Relaxed structures: I4/mmm TiAl3(001) on Fm-3m TaN(100)

9 cells of TiAl3(001) on 13 of TaN(100), with [010] along [015]; the film is strained by −2.3% and −2.3% in the plane and +0.9% along its normal. The learned potential PET-MAD placed the film on the substrate, for up to three pairs of terminations. DFT then relaxed up to 6 Å on each side of the interface, with the rest of the substrate held and the rest of the film rigid, and the same atoms of each slab alone.

The interface (81 Al, 78 N, 78 Ta and 27 Ti atoms), relaxed in r2SCAN+rVV10:
264
Lattice="-9.3095 -6.2063 0 6.2063 -9.3095 0 0 0 38.4" pbc="T T F"
N -3.381 -12.513 7.015
N -0.277 -12.513 7.015
N -6.484 -9.41 7.015
N -3.381 -9.41 7.015
N -0.277 -9.41 7.015
N 2.826 -9.41 7.015
N 5.929 -9.41 7.015
N -6.484 -6.307 7.015
N -3.381 -6.307 7.015
N -0.277 -6.307 7.015
N 2.826 -6.307 7.015
N -3.381 -3.204 7.015
N -0.277 -3.204 7.015
Ta -1.831 -14.068 7.376
Ta -4.934 -10.965 7.376
Ta -1.831 -10.965 7.376
Ta 1.273 -10.965 7.376
Ta -8.037 -7.862 7.376
Ta -4.934 -7.862 7.376
Ta -1.831 -7.862 7.376
Ta 1.272 -7.862 7.376
Ta 4.376 -7.862 7.376
Ta -4.934 -4.759 7.376
Ta -1.831 -4.759 7.376
Ta 1.272 -4.759 7.376
Ta -1.831 -1.655 7.376
Ta -3.341 -12.491 9.302
Ta -0.238 -12.491 9.302
Ta -6.444 -9.388 9.302
Ta -3.341 -9.388 9.302
Ta -0.238 -9.388 9.302
Ta 2.865 -9.388 9.302
Ta 5.969 -9.388 9.302
Ta -6.444 -6.285 9.302
Ta -3.341 -6.285 9.302
Ta -0.238 -6.285 9.302
Ta 2.865 -6.285 9.302
Ta -3.341 -3.182 9.302
Ta -0.238 -3.182 9.302
N -1.789 -14.04 9.553
N -4.892 -10.936 9.553
N -1.789 -10.936 9.553
N 1.314 -10.936 9.553
N -7.995 -7.833 9.553
N -4.892 -7.833 9.553
N -1.789 -7.833 9.553
N 1.314 -7.833 9.553
N 4.418 -7.833 9.553
N -4.892 -4.73 9.553
N -1.789 -4.73 9.553
N 1.314 -4.73 9.553
N -1.789 -1.627 9.553
N -3.404 -12.505 11.556
N -0.301 -12.505 11.556
N -6.507 -9.402 11.556
N -3.404 -9.402 11.556
N -0.301 -9.402 11.556
N 2.802 -9.402 11.556
N 5.905 -9.402 11.556
N -6.507 -6.299 11.556
N -3.404 -6.299 11.556
N -0.301 -6.299 11.556
N 2.802 -6.299 11.556
N -3.404 -3.196 11.556
N -0.301 -3.196 11.556
Ta -1.844 -14.054 11.768
Ta -4.947 -10.951 11.768
Ta -1.844 -10.951 11.768
Ta 1.259 -10.951 11.768
Ta -8.05 -7.848 11.768
Ta -4.947 -7.848 11.768
Ta -1.844 -7.848 11.768
Ta 1.259 -7.848 11.768
Ta 4.362 -7.848 11.768
Ta -4.947 -4.745 11.768
Ta -1.844 -4.745 11.768
Ta 1.259 -4.745 11.768
Ta -1.844 -1.641 11.768
Ta -3.351 -12.481 13.776
Ta -0.406 -12.38 13.762
Ta -6.601 -9.464 13.793
Ta -3.455 -9.544 13.764
Ta 2.94 -9.518 13.797
Ta -0.337 -9.23 13.795
Ta 6.05 -9.229 13.751
N -2.117 -7.823 13.829
Ta -0.315 -6.509 13.808
Ta 3.006 -6.376 13.751
Ta -6.311 -6.192 13.803
Ta -3.579 -6.21 13.816
N 1.283 -5.032 13.831
N -4.905 -4.419 13.831
Ta -0.024 -3.228 13.801
Ta -3.301 -2.948 13.806
N -1.502 -1.637 13.823
N -1.804 -4.723 13.93
N 1.166 -10.855 14.007
N -4.975 -7.963 14.006
N 1.433 -7.896 14.006
N -7.94 -7.691 14.006
N -1.735 -13.998 14.113
N -4.977 -10.977 14.113
N -1.841 -10.861 14.116
N 4.446 -7.892 14.111
N -3.357 -12.498 15.892
Ta -1.765 -7.785 15.892
Ta -4.846 -4.775 15.896
Ta 1.291 -4.658 15.883
Ta -1.866 -1.631 15.878
N -0.284 -12.508 16.015
N -6.47 -9.492 16.037
N -3.345 -9.42 16.021
N -0.376 -9.355 16.033
N 2.938 -9.4 16.045
N 5.927 -9.352 16.014
N -3.446 -6.399 16.025
N -0.189 -6.316 16.031
N 2.877 -6.266 16.025
N -6.425 -6.2 16.05
N -3.429 -3.093 16.026
N -0.238 -3.145 16.029
Ta -1.859 -4.757 16.121
Ta -7.935 -7.773 16.246
Ta 1.186 -10.823 16.266
Ta -5.021 -7.95 16.28
Ta 1.365 -7.939 16.251
Ta -1.892 -14.015 16.402
Ta -4.82 -10.992 16.421
Ta -1.851 -11.029 16.4
Ta 4.435 -7.745 16.42
N -1.937 -7.807 18.001
N 1.265 -4.847 17.988
N -4.886 -4.58 18
N -1.697 -1.656 17.99
Ta -0.034 -12.244 18.331
Ta -3.592 -9.143 18.342
Ta 2.583 -6.494 18.316
Ta -0.404 -6.287 18.286
Ta -3.359 -6.112 18.262
Ta -0.226 -3.301 18.288
Ta -3.207 -3.167 18.282
Ta -0.048 -0.356 18.299
N 1.546 -10.832 18.418
Ta -6.42 -9.541 18.362
Ta -0.422 -9.412 18.352
Ta 2.997 -9.308 18.363
N -7.883 -8.05 18.436
N 1.052 -7.933 18.429
N -5.012 -7.569 18.42
Ta -6.485 -6.062 18.352
N -1.785 -4.711 18.377
N -1.657 -13.801 18.618
N -5.082 -11.21 18.6
N -2.028 -10.751 18.61
N 4.695 -7.996 18.587
Ta -3.301 -12.445 18.653
Ti 2.182 -10.974 20.548
Al -2.203 -7.428 20.548
Ti -4.862 -6.937 20.538
Ti -1.792 -4.707 20.523
Ti 5.323 -8.666 20.635
Ti 0.412 -7.781 20.557
Ti 3.555 -5.628 20.649
Al 0.923 -5.122 20.559
Al -4.519 -4.319 20.556
Ti 1.265 -2.499 20.557
Al -1.396 -1.991 20.564
Ti -0.936 -13.1 20.689
Ti -2.719 -10.052 20.689
Al -0.252 -10.468 20.978
Al -5.351 -9.374 20.967
Al 2.86 -8.271 20.97
Al -7.55 -6.259 20.978
Al -3.349 -12.467 21.302
Al -0.757 -6.248 22.78
Al -3.333 -5.755 22.778
Al -0.263 -3.673 22.781
Al -2.839 -3.178 22.78
Al 0.813 -12.011 22.871
Al 3.882 -9.914 22.869
Al 1.304 -9.372 22.879
Al -1.273 -8.819 22.872
Al -3.815 -8.308 22.868
Al -6.453 -7.82 22.877
Al 1.796 -6.733 22.869
Al -5.905 -5.241 22.873
Al 2.31 -4.19 22.87
Al 0.217 -1.12 22.87
Al -2.304 -14.065 22.983
Al -1.754 -11.425 22.987
Al -4.396 -10.874 22.983
Al 4.363 -7.312 22.979
Ti -3.351 -12.473 25.049
Al 2.344 -10.936 25.013
Ti -0.232 -10.402 25.013
Ti -5.421 -9.354 25.011
Ti 2.841 -8.336 25.009
Al 0.265 -7.803 25.014
Ti -2.304 -7.286 24.982
Al -4.888 -6.779 25.012
Ti -7.487 -6.281 25.01
Ti 0.776 -5.22 24.982
Al -1.798 -4.713 24.974
Ti -4.371 -4.21 24.983
Al 1.29 -2.651 25.013
Ti -1.293 -2.14 24.982
Al -0.747 -13.001 25.061
Al -2.822 -9.868 25.06
Al 5.43 -8.869 25.058
Al 3.356 -5.738 25.058
Al -2.316 -14.024 27.162
Al 0.787 -11.955 27.162
Al -1.799 -11.438 27.161
Al -4.384 -10.921 27.162
Al 3.891 -9.886 27.162
Al 1.304 -9.369 27.161
Al -1.281 -8.852 27.162
Al -3.868 -8.335 27.161
Al -6.453 -7.818 27.162
Al 4.407 -7.3 27.161
Al 1.822 -6.783 27.162
Al -0.765 -6.266 27.161
Al -3.35 -5.749 27.162
Al -5.936 -5.232 27.161
Al 2.338 -4.197 27.161
Al -0.247 -3.68 27.162
Al -2.833 -3.163 27.161
Al 0.27 -1.094 27.161
Ti -0.764 -12.989 29.325
Al -3.352 -12.471 29.277
Ti 2.339 -10.92 29.325
Al -0.249 -10.402 29.277
Ti -2.833 -9.885 29.325
Al -5.421 -9.368 29.277
Ti 5.442 -8.851 29.325
Al 2.854 -8.334 29.277
Ti 0.27 -7.817 29.325
Al -2.317 -7.299 29.277
Ti -4.902 -6.782 29.325
Al -7.489 -6.265 29.277
Ti 3.373 -5.748 29.325
Al 0.786 -5.23 29.277
Ti -1.799 -4.713 29.325
Al -4.386 -4.196 29.277
Ti 1.304 -2.645 29.325
Al -1.283 -2.127 29.277
Al -2.318 -14.021 31.404
Al 0.785 -11.952 31.404
Al -1.802 -11.434 31.408
Al -4.387 -10.918 31.404
Al 3.888 -9.884 31.404
Al 1.301 -9.365 31.408
Al -1.284 -8.849 31.404
Al -3.87 -8.33 31.408
Al -6.456 -7.815 31.404
Al 4.405 -7.296 31.408
Al 1.819 -6.781 31.404
Al -0.767 -6.262 31.408
Al -3.353 -5.746 31.404
Al -5.939 -5.227 31.408
Al 2.336 -4.193 31.408
Al -0.25 -3.677 31.404
Al -2.836 -3.158 31.408
Al 0.267 -1.09 31.408

The slab of Fm-3m TaN(100) alone (78 N and 78 Ta atoms), relaxed in r2SCAN+rVV10:
156
Lattice="-9.3095 -6.2063 0 6.2063 -9.3095 0 0 0 25.6" pbc="T T F"
N -3.381 -12.513 7.027
N -0.277 -12.513 7.027
N -6.484 -9.41 7.027
N -3.381 -9.41 7.027
N -0.277 -9.41 7.027
N 2.826 -9.41 7.027
N 5.929 -9.41 7.027
N -6.484 -6.307 7.027
N -3.381 -6.307 7.027
N -0.277 -6.307 7.027
N 2.826 -6.307 7.027
N -3.381 -3.204 7.027
N -0.277 -3.204 7.027
Ta -1.831 -14.068 7.388
Ta -4.934 -10.965 7.388
Ta -1.831 -10.965 7.388
Ta 1.273 -10.965 7.388
Ta -8.037 -7.862 7.388
Ta -4.934 -7.862 7.388
Ta -1.831 -7.862 7.388
Ta 1.272 -7.862 7.388
Ta 4.376 -7.862 7.388
Ta -4.934 -4.759 7.388
Ta -1.831 -4.759 7.388
Ta 1.272 -4.759 7.388
Ta -1.831 -1.655 7.388
Ta -3.341 -12.491 9.313
Ta -0.238 -12.491 9.313
Ta -6.444 -9.388 9.313
Ta -3.341 -9.388 9.313
Ta -0.238 -9.388 9.313
Ta 2.865 -9.388 9.313
Ta 5.969 -9.388 9.313
Ta -6.444 -6.285 9.313
Ta -3.341 -6.285 9.313
Ta -0.238 -6.285 9.313
Ta 2.865 -6.285 9.313
Ta -3.341 -3.182 9.313
Ta -0.238 -3.182 9.313
N -1.789 -14.04 9.564
N -4.892 -10.936 9.564
N -1.789 -10.936 9.564
N 1.314 -10.936 9.564
N -7.995 -7.833 9.564
N -4.892 -7.833 9.564
N -1.789 -7.833 9.564
N 1.314 -7.833 9.564
N 4.418 -7.833 9.564
N -4.892 -4.73 9.564
N -1.789 -4.73 9.564
N 1.314 -4.73 9.564
N -1.789 -1.627 9.564
N -3.404 -12.505 11.568
N -0.301 -12.505 11.568
N -6.507 -9.402 11.568
N -3.404 -9.402 11.568
N -0.301 -9.402 11.568
N 2.802 -9.402 11.568
N 5.905 -9.402 11.568
N -6.507 -6.299 11.568
N -3.404 -6.299 11.568
N -0.301 -6.299 11.568
N 2.802 -6.299 11.568
N -3.404 -3.196 11.568
N -0.301 -3.196 11.568
Ta -1.844 -14.054 11.779
Ta -4.947 -10.951 11.779
Ta -1.844 -10.951 11.779
Ta 1.259 -10.951 11.779
Ta -8.05 -7.848 11.779
Ta -4.947 -7.848 11.779
Ta -1.844 -7.848 11.779
Ta 1.259 -7.848 11.779
Ta 4.362 -7.848 11.779
Ta -4.947 -4.745 11.779
Ta -1.844 -4.745 11.779
Ta 1.259 -4.745 11.779
Ta -1.844 -1.641 11.779
Ta -3.088 -15.403 13.743
Ta -3.088 -12.3 13.743
Ta 0.014 -12.3 13.742
Ta -6.194 -9.198 13.742
Ta -3.083 -9.199 13.744
Ta 0.016 -9.196 13.744
Ta 3.122 -9.198 13.742
Ta -6.188 -6.095 13.743
Ta -3.091 -6.095 13.743
Ta 0.017 -6.094 13.741
Ta 3.123 -6.095 13.743
Ta -3.087 -2.991 13.742
Ta 0.019 -2.992 13.742
N 1.553 -10.752 14.048
N -4.652 -7.651 14.049
N 1.554 -7.649 14.05
N -4.654 -4.544 14.049
N -1.548 -4.546 14.049
N -1.55 -13.856 14.051
N -4.653 -10.752 14.051
N -1.549 -10.752 14.053
N -7.756 -7.648 14.052
N -1.55 -7.648 14.051
N 4.658 -7.65 14.051
N 1.555 -4.549 14.052
N -1.549 -1.444 14.05
N -3.192 -12.367 16.016
N -0.089 -12.371 16.013
N -6.295 -9.269 16.012
N -3.188 -9.263 16.015
N -0.087 -9.268 16.013
N 3.014 -9.266 16.013
N 6.122 -9.271 16.015
N -6.292 -6.163 16.015
N -3.194 -6.164 16.013
N -0.087 -6.162 16.013
N 3.019 -6.167 16.016
N -3.191 -3.061 16.011
N -0.087 -3.061 16.017
Ta -1.63 -13.913 16.241
Ta -4.734 -10.808 16.243
Ta -1.628 -10.81 16.243
Ta 1.475 -10.816 16.239
Ta -7.83 -7.711 16.243
Ta -4.731 -7.711 16.241
Ta -1.625 -7.703 16.241
Ta 1.473 -7.709 16.241
Ta 4.583 -7.713 16.243
Ta -4.733 -4.603 16.242
Ta -1.633 -4.605 16.239
Ta 1.474 -4.609 16.244
Ta -1.632 -1.501 16.242
Ta -3.009 -15.345 18.171
Ta -3.002 -12.244 18.172
Ta 0.094 -12.235 18.169
Ta -6.11 -9.13 18.169
Ta -3.003 -9.149 18.171
Ta 0.09 -9.135 18.169
Ta 3.197 -9.135 18.168
Ta -6.121 -6.029 18.169
Ta -3.008 -6.043 18.168
Ta 0.095 -6.034 18.17
Ta 3.2 -6.024 18.17
Ta -2.998 -2.933 18.168
Ta 0.105 -2.927 18.171
N -1.475 -13.809 18.572
N -4.575 -10.704 18.567
N -1.47 -10.705 18.573
N 1.631 -10.705 18.558
N -7.679 -7.599 18.572
N -4.578 -7.602 18.561
N -1.475 -7.603 18.57
N 1.63 -7.603 18.563
N 4.73 -7.599 18.564
N -4.577 -4.499 18.559
N -1.474 -4.502 18.562
N 1.63 -4.498 18.569
N -1.473 -1.396 18.567

The strained slab of I4/mmm TiAl3(001) alone (81 Al and 27 Ti atoms), relaxed in r2SCAN+rVV10:
108
Lattice="-9.3095 -6.2063 0 6.2063 -9.3095 0 0 0 24" pbc="T T F"
Al -3.309 -12.465 6.595
Al -0.207 -10.401 6.591
Al -5.379 -9.364 6.583
Al 2.898 -8.33 6.584
Al -2.273 -7.293 6.588
Al -7.447 -6.264 6.592
Al 0.828 -5.229 6.588
Al -4.343 -4.193 6.59
Al -1.24 -2.121 6.586
Ti -0.724 -12.987 6.7
Ti 2.379 -10.916 6.701
Ti -2.793 -9.878 6.701
Ti 5.485 -8.844 6.701
Ti 0.311 -7.814 6.701
Ti -4.859 -6.779 6.701
Ti 3.414 -5.745 6.701
Ti -1.756 -4.707 6.701
Ti 1.344 -2.643 6.701
Al -2.274 -14.019 8.804
Al 0.828 -11.951 8.803
Al -1.758 -11.432 8.804
Al -4.345 -10.914 8.803
Al 3.932 -9.88 8.801
Al 1.346 -9.365 8.802
Al -1.241 -8.846 8.803
Al -3.827 -8.329 8.802
Al -6.412 -7.815 8.802
Al 4.449 -7.295 8.803
Al 1.864 -6.78 8.802
Al -0.722 -6.26 8.803
Al -3.308 -5.744 8.803
Al -5.895 -5.228 8.802
Al 2.379 -4.194 8.802
Al -0.207 -3.674 8.803
Al -2.792 -3.157 8.803
Al 0.311 -1.089 8.803
Al 2.38 -10.916 10.95
Al 0.311 -7.813 10.95
Al -4.861 -6.778 10.95
Al 3.414 -5.744 10.95
Al -1.757 -4.709 10.95
Al 1.346 -2.641 10.95
Al -0.723 -12.985 10.95
Ti -3.309 -12.467 10.998
Ti -0.206 -10.399 10.998
Al -2.792 -9.881 10.95
Ti -5.378 -9.364 10.998
Al 5.483 -8.847 10.95
Ti 2.897 -8.33 10.998
Ti -2.275 -7.295 10.998
Ti -7.447 -6.261 10.998
Ti 0.829 -5.227 10.998
Ti -4.344 -4.192 10.998
Ti -1.24 -2.123 10.998
Al -2.275 -14.019 13.14
Al 0.829 -11.95 13.14
Al -1.758 -11.433 13.139
Al -4.343 -10.916 13.14
Al 3.932 -9.881 13.14
Al 1.345 -9.364 13.139
Al -1.24 -8.847 13.14
Al -3.827 -8.33 13.139
Al -6.412 -7.813 13.14
Al 4.448 -7.296 13.139
Al 1.863 -6.778 13.14
Al -0.723 -6.261 13.139
Al -3.309 -5.744 13.14
Al -5.895 -5.227 13.139
Al 2.38 -4.192 13.139
Al -0.206 -3.675 13.14
Al -2.792 -3.158 13.139
Al 0.311 -1.089 13.139
Ti -0.723 -12.984 15.303
Al -3.311 -12.466 15.255
Ti 2.38 -10.915 15.303
Al -0.207 -10.397 15.255
Ti -2.792 -9.88 15.303
Al -5.379 -9.363 15.255
Ti 5.483 -8.846 15.303
Al 2.896 -8.329 15.255
Ti 0.311 -7.812 15.303
Al -2.276 -7.294 15.255
Ti -4.861 -6.777 15.303
Al -7.448 -6.26 15.255
Ti 3.414 -5.743 15.303
Al 0.827 -5.225 15.255
Ti -1.758 -4.708 15.303
Al -4.345 -4.191 15.255
Ti 1.345 -2.64 15.303
Al -1.242 -2.122 15.255
Al -2.277 -14.016 17.382
Al 0.826 -11.947 17.382
Al -1.761 -11.429 17.386
Al -4.346 -10.913 17.382
Al 3.929 -9.879 17.382
Al 1.343 -9.36 17.386
Al -1.243 -8.844 17.382
Al -3.829 -8.325 17.386
Al -6.415 -7.81 17.382
Al 4.446 -7.291 17.386
Al 1.86 -6.776 17.382
Al -0.726 -6.257 17.386
Al -3.312 -5.741 17.382
Al -5.898 -5.222 17.386
Al 2.377 -4.188 17.386
Al -0.209 -3.672 17.382
Al -2.795 -3.154 17.386
Al 0.308 -1.085 17.386

The interface (81 Al, 78 N, 78 Ta and 27 Ti atoms), relaxed in r2SCAN+rVV10:
264
Lattice="-9.3095 -6.2063 0 6.2063 -9.3095 0 0 0 38.4" pbc="T T F"
N -3.381 -12.513 6.819
N -0.277 -12.513 6.819
N -6.484 -9.41 6.819
N -3.381 -9.41 6.819
N -0.277 -9.41 6.819
N 2.826 -9.41 6.819
N 5.929 -9.41 6.819
N -6.484 -6.307 6.819
N -3.381 -6.307 6.819
N -0.277 -6.307 6.819
N 2.826 -6.307 6.819
N -3.381 -3.204 6.819
N -0.277 -3.204 6.819
Ta -1.831 -14.068 7.18
Ta -4.934 -10.965 7.18
Ta -1.831 -10.965 7.18
Ta 1.273 -10.965 7.18
Ta -8.037 -7.862 7.18
Ta -4.934 -7.862 7.18
Ta -1.831 -7.862 7.18
Ta 1.272 -7.862 7.18
Ta 4.376 -7.862 7.18
Ta -4.934 -4.759 7.18
Ta -1.831 -4.759 7.18
Ta 1.272 -4.759 7.18
Ta -1.831 -1.655 7.18
Ta -3.341 -12.491 9.106
Ta -0.238 -12.491 9.106
Ta -6.444 -9.388 9.106
Ta -3.341 -9.388 9.106
Ta -0.238 -9.388 9.106
Ta 2.865 -9.388 9.106
Ta 5.969 -9.388 9.106
Ta -6.444 -6.285 9.106
Ta -3.341 -6.285 9.106
Ta -0.238 -6.285 9.106
Ta 2.865 -6.285 9.106
Ta -3.341 -3.182 9.106
Ta -0.238 -3.182 9.106
N -1.789 -14.04 9.357
N -4.892 -10.936 9.357
N -1.789 -10.936 9.357
N 1.314 -10.936 9.357
N -7.995 -7.833 9.357
N -4.892 -7.833 9.357
N -1.789 -7.833 9.357
N 1.314 -7.833 9.357
N 4.418 -7.833 9.357
N -4.892 -4.73 9.357
N -1.789 -4.73 9.357
N 1.314 -4.73 9.357
N -1.789 -1.627 9.357
N -3.404 -12.505 11.36
N -0.301 -12.505 11.36
N -6.507 -9.402 11.36
N -3.404 -9.402 11.36
N -0.301 -9.402 11.36
N 2.802 -9.402 11.36
N 5.905 -9.402 11.36
N -6.507 -6.299 11.36
N -3.404 -6.299 11.36
N -0.301 -6.299 11.36
N 2.802 -6.299 11.36
N -3.404 -3.196 11.36
N -0.301 -3.196 11.36
Ta -1.844 -14.054 11.572
Ta -4.947 -10.951 11.572
Ta -1.844 -10.951 11.572
Ta 1.259 -10.951 11.572
Ta -8.05 -7.848 11.572
Ta -4.947 -7.848 11.572
Ta -1.844 -7.848 11.572
Ta 1.259 -7.848 11.572
Ta 4.362 -7.848 11.572
Ta -4.947 -4.745 11.572
Ta -1.844 -4.745 11.572
Ta 1.259 -4.745 11.572
Ta -1.844 -1.641 11.572
Ta -0.115 -12.582 13.561
Ta -3.398 -12.306 13.645
Ta -3.387 -9.595 13.609
Ta 5.924 -9.411 13.551
Ta -6.692 -9.324 13.594
Ta -0.128 -9.295 13.588
Ta 2.889 -9.275 13.558
Ta 2.898 -6.392 13.58
Ta -3.184 -6.282 13.639
Ta -0.426 -6.329 13.609
Ta -6.393 -6.068 13.587
Ta -3.403 -3.136 13.557
Ta -0.116 -3.078 13.604
N -1.894 -13.936 13.738
N -1.601 -10.952 13.669
N -5.167 -10.856 13.687
N -1.895 -8.062 13.672
N -4.891 -7.846 13.656
N -1.746 -4.554 13.735
N 1.325 -10.87 13.794
N 4.53 -7.787 13.842
N 1.284 -7.736 13.837
N -7.927 -7.58 13.786
N 1.256 -4.864 13.757
N -1.823 -1.631 13.781
N -4.711 -4.769 13.885
N -0.356 -12.393 15.803
Ta -4.865 -10.875 15.811
Ta -1.934 -10.87 15.788
N -0.226 -9.359 15.82
N 2.739 -9.443 15.805
N -6.461 -9.349 15.829
Ta -4.809 -7.773 15.81
Ta -1.796 -7.801 15.807
N -0.226 -6.351 15.849
N -6.436 -6.328 15.845
N 2.906 -6.196 15.835
N -0.382 -3.086 15.825
N -3.382 -12.491 15.881
N 6.059 -9.365 15.866
N -3.349 -9.327 15.858
Ta -8.058 -7.963 15.949
N -3.338 -6.189 15.898
N -3.276 -3.124 15.868
Ta -1.687 -14.027 15.955
Ta 1.246 -11.073 16.013
Ta -1.726 -4.722 15.953
Ta 1.203 -4.692 16.009
Ta -1.825 -1.402 16.028
Ta 4.366 -7.918 16.051
Ta 1.436 -7.791 16.079
Ta -4.969 -4.615 16.073
N -1.853 -10.898 17.877
N -4.882 -10.807 17.897
N -1.799 -7.89 17.889
N -4.789 -7.824 17.888
N -1.914 -13.874 18.046
N -7.926 -7.81 18.014
N -1.829 -4.771 18.049
N -1.8 -1.64 18.012
N 1.267 -10.839 18.066
Ta 2.787 -9.257 18.146
N 4.47 -7.653 18.133
Ta 2.776 -6.287 18.147
Ta -6.414 -6.154 18.131
Ta -0.152 -6.217 18.142
N 1.535 -4.584 18.128
Ta -0.073 -3.227 18.111
Ta -0.212 -12.555 18.162
Ta 5.917 -9.207 18.154
N 1.095 -7.945 18.154
N -4.731 -4.909 18.181
Ta -3.412 -3.305 18.155
Ta -3.431 -12.324 18.623
Ta -0.358 -9.476 18.63
Ta -3.332 -9.359 18.632
Ta -6.316 -9.219 18.619
Ta -3.204 -6.39 18.643
Al 0.291 -11.432 20.813
Al -2.281 -10.948 20.8
Al -4.897 -10.368 20.812
Al -1.73 -8.339 20.82
Al -4.327 -7.765 20.826
Al -6.894 -7.265 20.822
Al 3.919 -6.731 20.841
Al 1.342 -6.242 20.83
Al -1.235 -5.763 20.83
Al -6.422 -4.687 20.822
Al -2.851 -13.53 20.945
Al 3.456 -9.342 20.91
Al -0.748 -3.156 20.907
Al -3.307 -2.598 20.908
Al -0.191 -0.594 20.904
Al 0.872 -8.893 20.952
Al -3.766 -5.168 20.965
Al 1.821 -3.593 20.952
Ti -0.193 -7.307 22.946
Ti -5.354 -6.232 22.949
Ti -1.267 -12.461 22.954
Al -3.849 -11.928 23.013
Ti 1.86 -10.409 22.974
Al -0.73 -9.893 23.014
Ti -3.309 -9.35 22.967
Al -5.886 -8.804 23.014
Ti 4.942 -8.309 22.979
Al 2.379 -7.794 23.003
Al -2.767 -6.772 23.018
Al -7.96 -5.723 22.992
Ti 2.89 -5.184 22.951
Al 0.316 -4.697 22.997
Ti -2.248 -4.186 22.982
Al -4.863 -3.661 22.997
Ti 0.837 -2.083 22.976
Al -1.753 -1.593 22.992
Al -2.791 -13.493 25.124
Al 0.311 -11.424 25.124
Al -2.282 -10.906 25.12
Al -4.864 -10.376 25.12
Al 3.42 -9.351 25.127
Al 0.836 -8.832 25.123
Al -1.752 -8.323 25.119
Al -4.335 -7.793 25.121
Al -6.928 -7.275 25.123
Al 3.927 -6.763 25.127
Al 1.346 -6.247 25.126
Al -1.233 -5.731 25.125
Al -3.827 -5.206 25.124
Al -6.413 -4.693 25.125
Al 1.858 -3.661 25.124
Al -0.726 -3.143 25.127
Al -3.308 -2.623 25.127
Al -0.205 -0.561 25.128
Al -1.241 -12.454 27.321
Ti -3.825 -11.936 27.264
Al 1.862 -10.385 27.321
Ti -0.722 -9.867 27.264
Al -3.31 -9.35 27.321
Ti -5.894 -8.833 27.264
Al 4.965 -8.316 27.321
Ti 2.381 -7.799 27.264
Al -0.206 -7.282 27.321
Ti -2.791 -6.764 27.264
Al -5.378 -6.247 27.321
Ti -7.963 -5.73 27.264
Al 2.897 -5.213 27.321
Ti 0.313 -4.695 27.264
Al -2.275 -4.178 27.321
Ti -4.859 -3.661 27.264
Al 0.828 -2.11 27.321
Ti -1.756 -1.592 27.264
Al -2.791 -13.486 29.472
Al 0.312 -11.418 29.472
Al -2.275 -10.9 29.472
Al -4.86 -10.383 29.472
Al 3.415 -9.349 29.472
Al 0.828 -8.831 29.472
Al -1.757 -8.314 29.472
Al -4.344 -7.797 29.472
Al -6.929 -7.28 29.472
Al 3.931 -6.763 29.472
Al 1.346 -6.246 29.472
Al -1.241 -5.728 29.472
Al -3.825 -5.211 29.472
Al -6.412 -4.694 29.472
Al 1.863 -3.659 29.472
Al -0.722 -3.143 29.472
Al -3.309 -2.625 29.472
Al -0.206 -0.556 29.472
Ti -1.241 -12.453 31.554
Al -3.828 -11.936 31.636
Ti 1.862 -10.385 31.554
Al -0.725 -9.867 31.636
Ti -3.31 -9.35 31.554
Al -5.897 -8.832 31.636
Ti 4.965 -8.316 31.554
Al 2.378 -7.798 31.636
Ti -0.207 -7.281 31.554
Al -2.794 -6.764 31.636
Ti -5.378 -6.247 31.554
Al -7.966 -5.729 31.636
Ti 2.897 -5.213 31.554
Al 0.31 -4.695 31.636
Ti -2.275 -4.178 31.554
Al -4.862 -3.66 31.636
Ti 0.828 -2.11 31.554
Al -1.759 -1.592 31.636
